Relaxed point defects in P2SeS3Br2Zn8 (P-4)

Each is one defect in a periodic cell, named by the atoms that it adds and removes. Nearby atoms may have rearranged, and its site needn't be the most stable one. Unless it was free, the lattice is the bulk crystal's, which may come from another functional.

One Br vacancy (Br7P8S12Se4Zn32, charge +1), relaxed in r2SCAN:
63
Lattice="-11.202 0 0 0 -11.202 0 -5.601 -5.601 11.0654" pbc="T T T"
Se -8.401 -8.396 0.004
Se -2.804 -8.413 0.005
P -11.181 -5.605 0.001
Zn -9.535 -10.216 1.094
Zn -1.67 -6.598 1.103
Zn -4.119 -10.045 1.282
Zn -7.091 -6.765 1.285
Zn -9.725 -4.41 1.288
Zn -4.134 -4.407 1.25
Zn -7.072 -1.198 1.255
Zn -1.491 -1.194 1.281
S -8.389 -11.226 2.799
S -2.808 -11.222 2.804
Br -5.604 -8.404 2.776
S -8.398 -5.578 2.807
S -2.826 -5.583 2.799
Br -11.204 -2.798 2.786
Br -5.602 -2.803 2.783
Zn -9.629 -12.51 4.32
Zn -4.05 -12.51 4.329
Zn -7.163 -9.915 4.303
Zn -4.045 -6.907 4.3
Zn -12.789 -4.299 4.314
Zn -7.155 -4.298 4.339
Zn -12.923 -10.092 4.487
Zn -9.481 -6.715 4.49
P -8.394 -13.999 5.531
S -11.199 -11.222 5.537
S -5.597 -11.188 5.526
P -13.974 -8.376 5.504
P -8.424 -8.431 5.506
S -11.207 -5.582 5.532
S -5.597 -5.619 5.522
P -2.809 -2.803 5.527
Zn -12.499 -12.805 6.745
Zn -6.886 -12.768 6.727
Zn -9.934 -9.619 6.748
Zn -4.292 -9.609 6.722
Zn -12.475 -7.173 6.748
Zn -6.905 -7.19 6.715
Zn -9.897 -4.005 6.75
Zn -4.312 -4.034 6.727
S -5.601 -14.002 8.245
S -5.601 -8.397 8.236
S -11.199 -14.004 8.262
Br -14.009 -11.205 8.271
Br -8.4 -11.194 8.269
S -11.206 -8.398 8.264
Br -13.999 -5.601 8.271
Br -8.388 -5.6 8.274
Zn -12.351 -15.304 9.803
Zn -6.751 -15.286 9.791
Zn -15.651 -12.715 9.787
Zn -10.046 -12.696 9.797
Zn -12.373 -9.705 9.8
Zn -6.746 -9.7 9.79
Zn -15.65 -7.1 9.788
Zn -10.03 -7.096 9.797
P -11.214 -11.203 11.063
Se -14.015 -8.404 11.059
Se -8.392 -8.403 11.052
P -11.197 -5.606 11.063
P -5.629 -5.603 11.063

One Br vacancy (Br7P8S12Se4Zn32, charge -1), relaxed in r2SCAN:
63
Lattice="-11.202 0 0 0 -11.202 0 -5.601 -5.601 11.0654" pbc="T T T"
P -5.64 -11.199 0.013
Se -8.414 -2.799 0.023
P -11.18 -11.159 0.105
Se -8.554 -8.505 0.174
Zn -1.613 -6.678 1.136
Zn -7.169 -6.821 1.192
Zn -1.596 -1.143 1.172
Zn -4.13 -10.079 1.305
Zn -9.743 -4.417 1.306
Zn -4.163 -4.435 1.255
Zn -7.196 -1.081 1.282
Zn -10.432 -9.824 1.96
S -8.489 -11.176 2.83
S -2.764 -11.18 2.787
Br -5.608 -8.406 2.792
S -8.408 -5.623 2.797
S -2.807 -5.584 2.776
Br -11.196 -2.82 2.782
Br -5.596 -2.815 2.785
Zn -12.226 -9.582 3.765
Zn -3.951 -12.445 4.312
Zn -7.205 -9.954 4.316
Zn -3.95 -6.93 4.342
Zn -12.753 -4.289 4.287
Zn -7.152 -4.339 4.316
Zn -9.563 -12.478 4.418
Zn -9.559 -6.872 4.384
P -13.802 -8.502 5.298
S -11.191 -11.214 5.515
S -5.576 -11.202 5.514
S -11.186 -5.606 5.507
S -5.56 -5.636 5.515
P -13.987 -2.804 5.516
P -8.394 -8.431 5.556
P -8.372 -2.852 5.563
Zn -4.149 -9.62 6.591
Zn -12.465 -12.767 6.707
Zn -6.84 -12.803 6.724
Zn -9.945 -9.66 6.718
Zn -12.485 -7.231 6.656
Zn -6.836 -7.222 6.727
Zn -4.289 -4.031 6.729
Zn -9.918 -4.03 6.78
S -11.224 -8.412 8.248
S -5.461 -8.39 8.213
Br -13.992 -5.634 8.244
S -11.263 -14.04 8.288
S -5.577 -14.023 8.271
Br -13.998 -11.221 8.275
Br -8.373 -11.223 8.264
Br -8.393 -5.637 8.281
Zn -6.692 -9.685 9.735
Zn -6.731 -15.332 9.835
Zn -10.078 -12.72 9.786
Zn -12.401 -9.705 9.792
Zn -10.092 -7.103 9.805
Zn -12.48 -15.281 9.898
Zn -15.609 -12.764 9.864
Zn -15.648 -7.038 9.863
Se -8.427 -14.025 11.049
P -11.245 -11.221 11.048
Se -8.42 -8.449 10.994
P -16.787 -11.204 11.051

One S vacancy (Br8P8S11Se4Zn32, charge +2), relaxed in r2SCAN:
63
Lattice="-11.202 0 0 0 -11.202 0 -5.601 -5.601 11.0654" pbc="T T T"
P -0.002 -5.601 0
P -5.599 -5.597 0.057
Zn -9.706 -10.055 1.18
Zn -4.134 -10.014 1.227
Zn -1.51 -6.747 1.246
Zn -9.692 -4.463 1.247
Zn -7.073 -1.195 1.23
Zn -1.488 -1.141 1.185
Zn -7.101 -6.772 1.291
Zn -4.097 -4.426 1.297
S -8.378 -11.174 2.745
S -2.822 -11.224 2.744
Br -11.189 -8.421 2.774
Br -5.589 -8.403 2.797
S -8.404 -5.591 2.812
S -2.788 -5.603 2.81
Br -11.208 -2.774 2.773
Br -5.61 -2.789 2.809
Zn -9.241 -12.895 3.891
Zn -13.159 -9.509 3.89
Zn -4.042 -12.45 4.322
Zn -7.151 -9.937 4.312
Zn -4.03 -6.856 4.338
Zn -9.632 -6.846 4.334
Zn -12.776 -4.346 4.339
Zn -7.172 -4.344 4.354
S -5.602 -11.201 5.52
P -8.366 -8.377 5.462
S -11.207 -5.603 5.532
S -5.597 -5.605 5.529
P -2.831 -2.81 5.465
P -14.024 -8.367 5.584
P -8.382 -2.83 5.592
Zn -6.854 -12.771 6.725
Zn -4.348 -9.627 6.721
Zn -12.461 -7.163 6.734
Zn -6.86 -7.167 6.715
Zn -9.945 -4.046 6.734
Zn -4.338 -4.029 6.706
Zn -12.888 -13.162 7.165
Zn -9.498 -9.236 7.172
S -5.589 -13.995 8.245
S -5.605 -8.405 8.246
Br -13.991 -5.589 8.241
Br -8.411 -5.608 8.249
S -11.173 -14.028 8.311
Br -13.982 -11.195 8.27
Br -8.421 -11.211 8.279
S -11.223 -8.376 8.311
Zn -12.39 -15.335 9.831
Zn -6.771 -15.299 9.767
Zn -15.665 -12.713 9.821
Zn -6.734 -9.69 9.814
Zn -15.624 -7.101 9.768
Zn -10.009 -7.07 9.839
Zn -10.059 -12.693 9.877
Zn -12.345 -9.71 9.873
P -5.598 -5.599 11.001
Se -14.001 -13.991 11.061
Se -8.391 -14.002 11.055
Se -14.012 -8.408 11.057
Se -8.391 -8.414 11.064
P -11.206 -5.603 11.064

One S vacancy (Br8P8S11Se4Zn32, charge -2), relaxed in r2SCAN:
63
Lattice="-11.202 0 0 0 -11.202 0 -5.601 -5.601 11.0654" pbc="T T T"
Se -2.773 -8.435 0.006
P -5.595 -5.686 0.021
P -11.198 -5.606 0.015
Se -8.375 -2.846 0.02
Zn -4.106 -10.129 1.17
Zn -4.039 -4.497 1.192
Zn -1.495 -1.205 1.234
Zn -7.141 -1.113 1.224
Zn -9.734 -10.028 1.269
Zn -7.083 -6.825 1.288
Zn -1.461 -6.804 1.292
Zn -9.694 -4.445 1.27
S -8.412 -11.166 2.816
S -2.82 -11.234 2.772
Br -5.627 -8.464 2.786
Br -11.186 -8.403 2.807
S -8.368 -5.602 2.803
S -2.778 -5.609 2.809
Br -11.191 -2.77 2.78
Br -5.589 -2.796 2.77
Zn -4.039 -12.506 4.326
Zn -4.044 -6.877 4.325
Zn -12.757 -4.283 4.313
Zn -7.173 -4.264 4.317
Zn -9.655 -12.403 4.389
Zn -12.847 -9.959 4.357
Zn -7.209 -9.911 4.404
Zn -9.539 -6.849 4.402
P -13.992 -13.994 5.533
P -8.409 -13.961 5.519
P -2.859 -8.397 5.51
S -5.595 -5.563 5.525
S -11.175 -5.534 5.465
S -5.603 -11.221 5.554
S -11.214 -11.127 5.57
P -8.396 -8.404 5.638
Zn -12.195 -7.493 6.563
Zn -12.485 -12.725 6.713
Zn -9.896 -4.013 6.73
Zn -6.912 -12.775 6.777
Zn -4.315 -9.626 6.761
Zn -10.364 -8.948 6.807
Zn -6.869 -7.139 6.766
Zn -4.266 -4.033 6.765
S -11.203 -13.989 8.243
Br -13.986 -5.641 8.243
S -5.577 -13.999 8.264
Br -13.977 -11.171 8.287
Br -8.368 -11.227 8.301
S -5.592 -8.401 8.293
Br -8.374 -5.566 8.256
Zn -10.556 -7.582 9.739
Zn -12.38 -15.333 9.759
Zn -6.759 -15.342 9.768
Zn -15.609 -12.654 9.776
Zn -9.989 -12.707 9.779
Zn -6.797 -9.715 9.826
Zn -15.579 -7.115 9.824
Zn -11.953 -9.476 9.886
Se -14.011 -14.014 11.046
Se -8.43 -8.378 11.028
P -11.201 -5.668 10.957
P -16.794 -5.619 11.056

One S vacancy (Br8P8S11Se4Zn32, charge -1, atomic moments summing to 0.6 μB), relaxed in r2SCAN:
63
Lattice="-11.202 0 0 0 -11.202 0 -5.601 -5.601 11.0654" pbc="T T T"
P 0.001 -5.603 0
Zn -4.106 -10.137 1.157
Zn -7.064 -6.789 1.249
Zn -4.037 -4.476 1.23
Zn -9.686 -4.439 1.241
Zn -1.508 -1.198 1.217
Zn -7.136 -1.118 1.246
Zn -9.727 -10.031 1.269
Zn -1.47 -6.797 1.279
S -8.416 -11.176 2.826
S -2.814 -11.23 2.77
Br -5.634 -8.458 2.802
Br -11.19 -8.404 2.8
S -8.362 -5.594 2.782
S -2.77 -5.61 2.82
Br -11.189 -2.777 2.784
Br -5.596 -2.795 2.777
Zn -4.04 -12.502 4.324
Zn -12.823 -9.965 4.343
Zn -12.759 -4.295 4.343
Zn -7.17 -4.277 4.322
Zn -9.639 -12.414 4.413
Zn -7.244 -9.914 4.429
Zn -9.545 -6.852 4.355
Zn -4.01 -6.887 4.351
P -13.994 -13.987 5.537
P -8.396 -13.975 5.537
P -13.993 -8.409 5.547
S -11.163 -5.571 5.506
S -5.603 -5.595 5.528
S -5.596 -11.199 5.552
S -11.202 -11.109 5.61
P -8.463 -8.396 5.648
Zn -12.491 -12.73 6.731
Zn -12.215 -7.403 6.653
Zn -4.287 -4.031 6.743
Zn -6.893 -12.767 6.773
Zn -4.292 -9.631 6.772
Zn -6.912 -7.139 6.773
Zn -9.891 -4.009 6.754
Zn -10.34 -9.07 6.898
Br -13.972 -5.645 8.225
S -11.207 -13.991 8.255
S -5.577 -14.005 8.264
Br -13.954 -11.159 8.306
Br -8.393 -11.207 8.275
S -5.601 -8.4 8.267
Br -8.414 -5.585 8.278
Zn -10.479 -7.546 9.667
Zn -12.376 -15.343 9.765
Zn -6.764 -15.34 9.769
Zn -15.611 -12.674 9.786
Zn -9.991 -12.691 9.769
Zn -6.795 -9.729 9.788
Zn -12.046 -9.485 9.818
Zn -15.597 -7.101 9.782
P -11.206 -5.706 10.948
Se -13.965 -8.419 11.043
Se -8.446 -8.392 10.992
P -16.791 -5.619 11.05
Se -13.993 -14.016 11.051
Se -8.388 -14.03 11.062
P -11.171 -11.221 11.053

One Se vacancy (Br8P8S12Se3Zn32, charge +2), relaxed in r2SCAN:
63
Lattice="-11.202 0 0 0 -11.202 0 -5.601 -5.601 11.0654" pbc="T T T"
Se -8.398 -2.8 0.001
Se -2.8 -2.807 0.001
P -5.615 -11.205 0.062
P -11.189 -5.592 0.062
Zn -4.1 -4.449 1.238
Zn -1.508 -1.161 1.24
Zn -4.075 -10.027 1.256
Zn -1.518 -6.778 1.257
Zn -9.679 -4.403 1.285
Zn -7.126 -1.193 1.286
Zn -10.04 -10.344 1.621
Zn -6.779 -6.468 1.616
S -2.792 -11.191 2.788
Br -11.165 -8.401 2.775
Br -5.63 -8.395 2.781
S -8.428 -5.591 2.85
S -2.81 -5.614 2.784
Br -11.192 -2.784 2.756
Br -5.611 -2.812 2.759
S -8.383 -11.215 2.851
Zn -4.034 -12.49 4.286
Zn -12.799 -9.928 4.344
Zn -4.001 -6.873 4.349
Zn -12.775 -4.324 4.29
Zn -9.65 -12.511 4.364
Zn -7.195 -9.906 4.4
Zn -9.614 -6.897 4.405
Zn -7.159 -4.295 4.361
P -8.399 -14 5.532
S -11.2 -11.188 5.537
S -5.59 -11.199 5.515
P -14 -8.401 5.532
S -11.211 -5.601 5.525
S -5.598 -5.609 5.534
P -2.798 -2.8 5.465
P -8.399 -8.398 5.588
Zn -12.496 -12.791 6.653
Zn -6.907 -12.746 6.699
Zn -4.328 -9.601 6.718
Zn -12.473 -7.199 6.717
Zn -9.895 -4.039 6.703
Zn -4.305 -4.004 6.655
Zn -9.914 -9.625 6.774
Zn -6.88 -7.168 6.768
S -11.195 -13.975 8.21
S -5.609 -14.018 8.209
Br -14.004 -11.232 8.272
Br -8.389 -11.209 8.296
S -11.207 -8.388 8.277
S -5.59 -8.406 8.274
Br -13.996 -5.56 8.27
Br -8.413 -5.59 8.292
Zn -12.066 -15.624 9.449
Zn -15.935 -12.371 9.45
Zn -6.791 -15.276 9.772
Zn -10.004 -12.727 9.778
Zn -12.367 -9.678 9.805
Zn -6.754 -9.694 9.821
Zn -15.627 -7.122 9.806
Zn -10.039 -7.102 9.829
P -11.198 -11.22 11
P -5.611 -5.588 11
Se -8.396 -14.003 11.053

One Se vacancy (Br8P8S12Se3Zn32, charge -2), relaxed in r2SCAN:
63
Lattice="-11.202 0 0 0 -11.202 0 -5.601 -5.601 11.0654" pbc="T T T"
P -11.049 -11.103 0.029
Se -2.796 -8.416 -0.001
P -5.746 -5.716 0.011
P -0.102 -5.545 0.021
P -5.521 -0.041 0.022
Se -2.808 -2.798 0.079
Zn -7.772 -6.98 0.334
Zn -9.014 -9.974 0.571
Zn -4.097 -10.043 1.33
Zn -1.524 -6.762 1.307
Zn -9.716 -4.478 1.269
Zn -4.234 -4.514 1.265
Zn -7.048 -1.173 1.293
Zn -1.374 -1.1 1.273
S -8.398 -5.669 2.736
S -8.388 -11.176 2.765
S -2.733 -11.2 2.831
Br -5.562 -8.44 2.793
Br -11.228 -8.348 2.779
S -2.857 -5.584 2.822
Br -11.184 -2.761 2.826
Br -5.613 -2.835 2.841
Zn -3.993 -12.472 4.348
Zn -9.542 -12.444 4.339
Zn -12.725 -9.863 4.331
Zn -7.164 -9.906 4.274
Zn -9.634 -6.877 4.269
Zn -4.073 -6.905 4.326
Zn -7.311 -4.391 4.327
Zn -12.8 -4.32 4.344
S -5.601 -11.21 5.533
P -8.404 -8.396 5.497
P -2.801 -8.379 5.526
S -11.2 -5.584 5.545
S -5.628 -5.579 5.549
P -14.002 -14.002 5.555
P -8.419 -14.013 5.6
S -11.183 -11.209 5.556
Zn -9.895 -9.615 6.728
Zn -4.318 -9.608 6.718
Zn -12.488 -7.169 6.739
Zn -6.903 -7.179 6.72
Zn -12.476 -12.798 6.787
Zn -6.823 -12.832 6.78
Zn -9.998 -3.969 6.822
Zn -4.323 -4.002 6.787
Br -13.972 -11.106 8.161
Br -14.022 -5.653 8.221
Br -8.428 -11.227 8.27
S -11.164 -8.379 8.262
S -5.633 -8.406 8.259
Br -8.362 -5.575 8.282
S -11.358 -14.089 8.404
S -5.464 -13.901 8.371
Zn -6.662 -15.245 9.839
Zn -10.1 -12.749 9.83
Zn -12.342 -9.719 9.775
Zn -6.83 -9.68 9.81
Zn -15.645 -7.085 9.781
Zn -9.971 -7.094 9.807
Zn -15.406 -12.624 10.129
Zn -12.629 -15.288 10.265
Se -13.994 -8.408 11.057

One Se vacancy (Br8P8S12Se3Zn32, charge -1, atomic moments summing to 0.6 μB), relaxed in r2SCAN:
63
Lattice="-11.202 0 0 0 -11.202 0 -5.601 -5.601 11.0654" pbc="T T T"
P -5.611 -11.177 0.035
P -11.043 -11.097 0.008
P -5.759 -5.718 0.006
P -0.02 -5.595 0.028
Se -2.817 -2.792 0.063
Zn -7.707 -7.004 0.544
Zn -9.107 -9.932 0.731
Zn -4.129 -10.012 1.33
Zn -1.48 -6.798 1.307
Zn -4.235 -4.514 1.266
Zn -9.707 -4.444 1.291
Zn -7.065 -1.193 1.312
Zn -1.371 -1.099 1.263
S -8.398 -5.712 2.71
S -2.747 -11.191 2.8
S -8.388 -11.149 2.762
Br -11.202 -8.387 2.772
Br -5.577 -8.41 2.793
S -2.837 -5.605 2.793
Br -11.177 -2.772 2.804
Br -5.612 -2.828 2.819
Zn -3.981 -12.464 4.336
Zn -9.567 -12.442 4.332
Zn -12.737 -9.872 4.323
Zn -7.149 -9.89 4.286
Zn -9.647 -6.894 4.28
Zn -4.051 -6.905 4.325
Zn -7.278 -4.407 4.298
Zn -12.806 -4.333 4.331
P -13.995 -14.001 5.536
S -5.6 -11.216 5.525
P -13.995 -8.386 5.538
P -8.401 -8.393 5.506
S -11.203 -5.587 5.535
S -5.616 -5.587 5.542
S -11.188 -11.204 5.551
P -8.411 -2.821 5.558
Zn -9.894 -9.61 6.732
Zn -4.321 -9.617 6.717
Zn -12.481 -7.168 6.745
Zn -6.896 -7.18 6.726
Zn -12.482 -12.787 6.769
Zn -6.83 -12.832 6.764
Zn -9.994 -3.968 6.791
Zn -4.31 -4.01 6.765
Br -13.995 -11.155 8.22
Br -8.415 -11.229 8.281
S -11.171 -8.378 8.271
S -5.622 -8.415 8.267
Br -14.003 -5.608 8.263
Br -8.38 -5.569 8.286
S -11.351 -14.069 8.38
S -5.466 -13.926 8.356
Zn -6.69 -15.251 9.826
Zn -10.093 -12.739 9.821
Zn -12.347 -9.713 9.777
Zn -6.796 -9.711 9.826
Zn -15.634 -7.089 9.776
Zn -10.023 -7.048 9.823
Zn -15.395 -12.695 10.056
Zn -12.651 -15.193 10.185
Se -8.4 -14.01 11.063
Se -13.994 -8.406 11.06

One P vacancy (Br8P7S12Se4Zn32, charge +3), relaxed in r2SCAN:
63
Lattice="-11.202 0 0 0 -11.202 0 -5.601 -5.601 11.0654" pbc="T T T"
P -5.607 -11.204 0.021
Se -2.814 -8.415 0.058
Se -8.388 -2.793 0.059
Zn -1.505 -6.714 1.247
Zn -9.709 -4.49 1.243
Zn -4.139 -10.073 1.304
Zn -7.095 -6.748 1.255
Zn -4.115 -4.456 1.253
Zn -7.071 -1.139 1.305
Zn -9.283 -9.517 1.775
Zn -1.921 -1.68 1.77
Br -11.23 -8.441 2.767
Br -5.608 -8.414 2.761
S -8.41 -5.602 2.788
S -2.799 -5.595 2.789
Br -11.175 -2.756 2.764
Br -5.593 -2.787 2.765
S -8.404 -11.242 2.861
S -2.803 -11.16 2.864
Zn -4.022 -6.91 4.283
Zn -7.186 -4.294 4.287
Zn -4.06 -12.503 4.366
Zn -7.15 -9.904 4.364
Zn -9.605 -6.848 4.353
Zn -12.808 -4.361 4.359
Zn -9.643 -12.46 4.451
Zn -12.764 -9.942 4.453
S -5.602 -5.602 5.448
S -5.603 -11.201 5.525
P -8.419 -8.405 5.518
P -2.807 -8.381 5.537
S -11.203 -5.604 5.526
P -13.985 -2.797 5.522
P -8.396 -2.816 5.537
S -11.204 -11.205 5.611
Zn -6.861 -7.159 6.61
Zn -4.344 -4.04 6.613
Zn -6.901 -12.743 6.694
Zn -4.308 -9.654 6.691
Zn -12.444 -7.202 6.702
Zn -9.958 -3.999 6.699
Zn -12.51 -12.788 6.78
Zn -9.896 -9.615 6.774
S -5.56 -13.993 8.198
S -5.643 -8.399 8.198
S -11.198 -14.014 8.27
Br -14.021 -11.194 8.284
Br -8.386 -11.205 8.283
S -11.203 -8.39 8.271
Br -14.043 -5.573 8.283
Br -8.364 -5.626 8.285
Zn -7.291 -14.871 9.278
Zn -15.111 -7.524 9.279
Zn -12.309 -15.297 9.828
Zn -15.67 -12.665 9.766
Zn -10.051 -12.69 9.794
Zn -12.349 -9.712 9.794
Zn -6.73 -9.733 9.761
Zn -10.092 -7.1 9.825
Se -14.019 -13.994 11.001
P -5.608 -11.204 11.046
Se -8.388 -8.414 10.999
P -11.205 -11.205 11.055

One P vacancy (Br8P7S12Se4Zn32, charge -3), relaxed in r2SCAN:
63
Lattice="-11.202 0 0 0 -11.202 0 -5.601 -5.601 11.0654" pbc="T T T"
Se -8.399 -8.403 0.017
Se -8.386 -2.792 0.01
P -11.199 -0.025 0.007
Zn -9.728 -10.071 1.32
Zn -4.18 -9.992 1.271
Zn -1.431 -6.818 1.257
Zn -7.078 -6.729 1.307
Zn -9.621 -4.528 1.285
Zn -4.086 -4.423 1.253
Zn -1.512 -1.171 1.264
Zn -7.188 -1.064 1.307
Br -11.268 -8.456 2.739
Br -5.532 -8.334 2.736
S -2.87 -11.222 2.767
S -2.73 -5.574 2.759
Br -11.183 -2.817 2.754
Br -5.614 -2.777 2.756
S -8.376 -11.081 2.879
S -8.43 -5.711 2.866
Zn -4.042 -12.508 4.346
Zn -9.572 -12.422 4.337
Zn -12.838 -9.922 4.274
Zn -3.968 -6.875 4.262
Zn -7.24 -4.377 4.337
Zn -12.76 -4.301 4.353
Zn -9.282 -7.122 5.139
Zn -7.521 -9.743 5.264
S -11.316 -11.273 5.428
S -5.503 -5.532 5.424
P -8.407 -14.002 5.538
P -2.807 -8.397 5.524
P -2.803 -2.803 5.53
S -5.552 -11.281 5.602
S -11.243 -5.534 5.588
Zn -9.845 -9.395 6.019
Zn -6.94 -7.442 5.989
Zn -12.523 -12.767 6.733
Zn -4.395 -9.57 6.712
Zn -12.429 -7.208 6.707
Zn -4.293 -4.037 6.728
Zn -6.87 -12.818 6.769
Zn -9.943 -3.993 6.765
S -11.111 -8.433 8.185
S -5.686 -8.353 8.208
S -5.586 -14.066 8.287
S -11.221 -13.942 8.285
Br -8.334 -11.279 8.342
Br -13.979 -11.178 8.291
Br -14.019 -5.609 8.289
Br -8.454 -5.541 8.318
Zn -10.068 -7.078 9.745
Zn -6.808 -15.37 9.801
Zn -12.365 -15.287 9.802
Zn -15.63 -12.717 9.796
Zn -9.991 -12.639 9.796
Zn -6.724 -9.716 9.756
Zn -12.278 -9.619 9.782
Zn -15.704 -7.175 9.798
Se -8.398 -8.395 11.025
Se -8.408 -14.012 11.061
P -16.773 -11.201 11.052
P -11.202 -11.174 11.062
P -11.236 -5.609 11.061

One P vacancy (Br8P7S12Se4Zn32, charge +1), relaxed in r2SCAN:
63
Lattice="-11.202 0 0 0 -11.202 0 -5.601 -5.601 11.0654" pbc="T T T"
Se -2.802 -8.421 0.028
P -11.168 -5.602 0.009
Se -2.824 -2.804 0.016
P -11.201 -0.037 0.041
Zn -7.032 -6.861 1.237
Zn -1.506 -6.75 1.24
Zn -9.617 -4.409 1.175
Zn -9.64 -10.114 1.258
Zn -4.151 -10.038 1.287
Zn -4.123 -4.452 1.256
Zn -1.525 -1.179 1.296
Zn -7.068 -1.128 1.318
S -2.842 -11.204 2.811
Br -11.157 -8.383 2.84
S -8.341 -5.609 2.783
S -2.815 -5.614 2.792
Br -11.194 -2.842 2.754
Br -5.607 -2.813 2.805
S -8.381 -11.176 2.867
Br -5.704 -8.408 2.862
Zn -10.079 -6.457 3.902
Zn -4.032 -6.989 4.236
Zn -9.665 -12.522 4.282
Zn -4.109 -12.448 4.344
Zn -12.877 -4.265 4.303
Zn -7.195 -4.271 4.341
Zn -12.839 -10.009 4.405
Zn -7.674 -9.96 4.86
P -8.408 -13.977 5.534
P -2.833 -13.944 5.53
S -11.193 -11.225 5.515
P -2.822 -8.427 5.532
S -5.565 -5.588 5.47
S -5.694 -11.179 5.572
S -11.28 -5.566 5.564
Zn -9.565 -9.62 6.405
Zn -12.48 -12.768 6.731
Zn -4.329 -9.668 6.713
Zn -12.465 -7.299 6.739
Zn -9.937 -3.96 6.708
Zn -6.899 -12.792 6.791
Zn -4.277 -4.001 6.757
Zn -6.498 -6.792 7.109
S -10.982 -8.473 8.084
Br -8.384 -5.653 8.211
Br -13.995 -5.644 8.249
S -11.21 -14.008 8.26
S -5.599 -14.038 8.282
Br -13.993 -11.19 8.275
Br -8.378 -11.238 8.332
S -5.591 -8.45 8.3
Zn -12.235 -9.715 9.667
Zn -12.364 -15.333 9.786
Zn -15.628 -12.706 9.794
Zn -10.023 -12.713 9.803
Zn -10.076 -7.162 9.78
Zn -6.716 -15.285 9.886
Zn -6.816 -9.733 9.858
Zn -15.592 -7.124 9.868
Se -14.003 -14.035 11.048
P -11.201 -11.211 11.043
Se -13.88 -8.396 11.014
P -11.194 -5.623 11.041

One P vacancy (Br8P7S12Se4Zn32, charge -1), relaxed in r2SCAN:
63
Lattice="-11.202 0 0 0 -11.202 0 -5.601 -5.601 11.0654" pbc="T T T"
Se -8.395 -8.405 0.017
P -11.178 -5.596 0.011
P -5.621 -5.578 0.021
P -11.183 -0.029 0.025
P -5.629 -0.013 0.014
Se -8.383 -2.794 0.126
Zn -4.103 -10.038 1.229
Zn -1.511 -6.773 1.219
Zn -9.696 -10.051 1.308
Zn -7.114 -6.749 1.308
Zn -4.11 -4.404 1.26
Zn -1.499 -1.19 1.267
Zn -9.676 -4.53 1.374
Zn -7.117 -1.064 1.402
Br -11.311 -8.44 2.671
Br -5.504 -8.358 2.682
S -2.833 -11.229 2.785
S -2.773 -5.568 2.778
Br -11.157 -2.785 2.804
Br -5.632 -2.807 2.813
S -8.321 -10.962 2.981
S -8.484 -5.821 2.98
Zn -4.042 -12.516 4.333
Zn -12.816 -9.928 4.291
Zn -3.986 -6.882 4.282
Zn -12.767 -4.278 4.325
Zn -9.537 -12.395 4.382
Zn -7.253 -4.41 4.392
Zn -9.764 -7.199 4.628
Zn -7.063 -9.592 4.656
P -8.397 -14.003 5.544
P -2.803 -14.001 5.537
S -11.195 -11.159 5.502
P -2.799 -8.4 5.531
S -5.603 -5.66 5.507
S -5.556 -11.268 5.587
S -11.257 -5.529 5.582
Zn -10.16 -9.052 6.116
Zn -6.649 -7.745 6.151
Zn -12.488 -12.75 6.723
Zn -4.306 -4.064 6.726
Zn -6.89 -12.798 6.787
Zn -4.278 -9.669 6.767
Zn -12.529 -7.126 6.769
Zn -9.912 -4.002 6.778
Br -8.376 -11.168 8.228
S -11.183 -8.371 8.232
S -5.61 -8.424 8.242
Br -8.428 -5.649 8.214
S -5.584 -14.057 8.272
S -11.216 -13.958 8.273
Br -13.971 -11.197 8.307
Br -14.035 -5.612 8.312
Zn -6.781 -15.391 9.767
Zn -12.347 -15.285 9.817
Zn -15.655 -12.733 9.823
Zn -10.018 -12.624 9.772
Zn -6.768 -9.747 9.766
Zn -12.32 -9.627 9.827
Zn -15.668 -7.186 9.848
Zn -10.028 -7.048 9.76
Se -8.404 -14.014 11.001
Se -8.4 -8.399 11.034

One P vacancy (Br8P7S12Se4Zn32, charge +2, atomic moments summing to 0.5 μB), relaxed in r2SCAN:
63
Lattice="-11.202 0 0 0 -11.202 0 -5.601 -5.601 11.0654" pbc="T T T"
P -5.603 -11.206 0.016
Se -2.816 -8.41 0.074
Se -8.402 -2.786 0.065
Zn -7.101 -6.758 1.239
Zn -4.12 -4.455 1.242
Zn -4.139 -10.069 1.304
Zn -1.508 -6.712 1.251
Zn -9.704 -4.48 1.262
Zn -7.068 -1.15 1.299
Zn -9.209 -9.438 1.868
Zn -2.015 -1.777 1.871
Br -11.256 -8.431 2.781
Br -5.612 -8.412 2.767
S -8.399 -5.615 2.793
S -2.804 -5.584 2.79
Br -11.147 -2.766 2.768
Br -5.581 -2.796 2.775
S -8.4 -11.263 2.86
S -2.8 -11.139 2.868
Zn -7.159 -9.906 4.35
Zn -9.614 -6.858 4.344
Zn -4.021 -6.908 4.283
Zn -12.79 -4.334 4.335
Zn -7.182 -4.294 4.283
Zn -4.057 -12.478 4.359
Zn -9.64 -12.476 4.45
Zn -12.766 -9.922 4.452
P -13.983 -13.985 5.504
S -5.61 -11.196 5.525
P -8.425 -8.409 5.512
S -11.203 -5.6 5.523
S -5.604 -5.607 5.462
P -8.389 -2.824 5.547
S -11.206 -11.207 5.606
P -2.815 -8.375 5.555
Zn -6.876 -7.17 6.628
Zn -4.326 -4.036 6.608
Zn -6.893 -12.746 6.703
Zn -4.328 -9.644 6.703
Zn -12.46 -7.183 6.722
Zn -9.943 -4.014 6.717
Zn -12.508 -12.796 6.785
Zn -9.897 -9.617 6.773
S -5.542 -13.991 8.191
S -5.666 -8.411 8.209
S -11.186 -14.011 8.274
Br -14.019 -11.197 8.277
Br -8.391 -11.216 8.282
S -11.207 -8.393 8.264
Br -8.376 -5.653 8.278
Br -14.009 -5.527 8.277
Zn -14.989 -7.624 9.14
Zn -7.362 -14.801 9.205
Zn -12.319 -15.301 9.818
Zn -15.666 -12.663 9.763
Zn -10.044 -12.69 9.804
Zn -12.372 -9.697 9.793
Zn -6.749 -9.743 9.767
Zn -10.081 -7.094 9.802
Se -14.021 -14.002 10.994
P -11.216 -11.198 11.045
Se -8.395 -8.417 10.991
P -5.601 -11.201 11.054
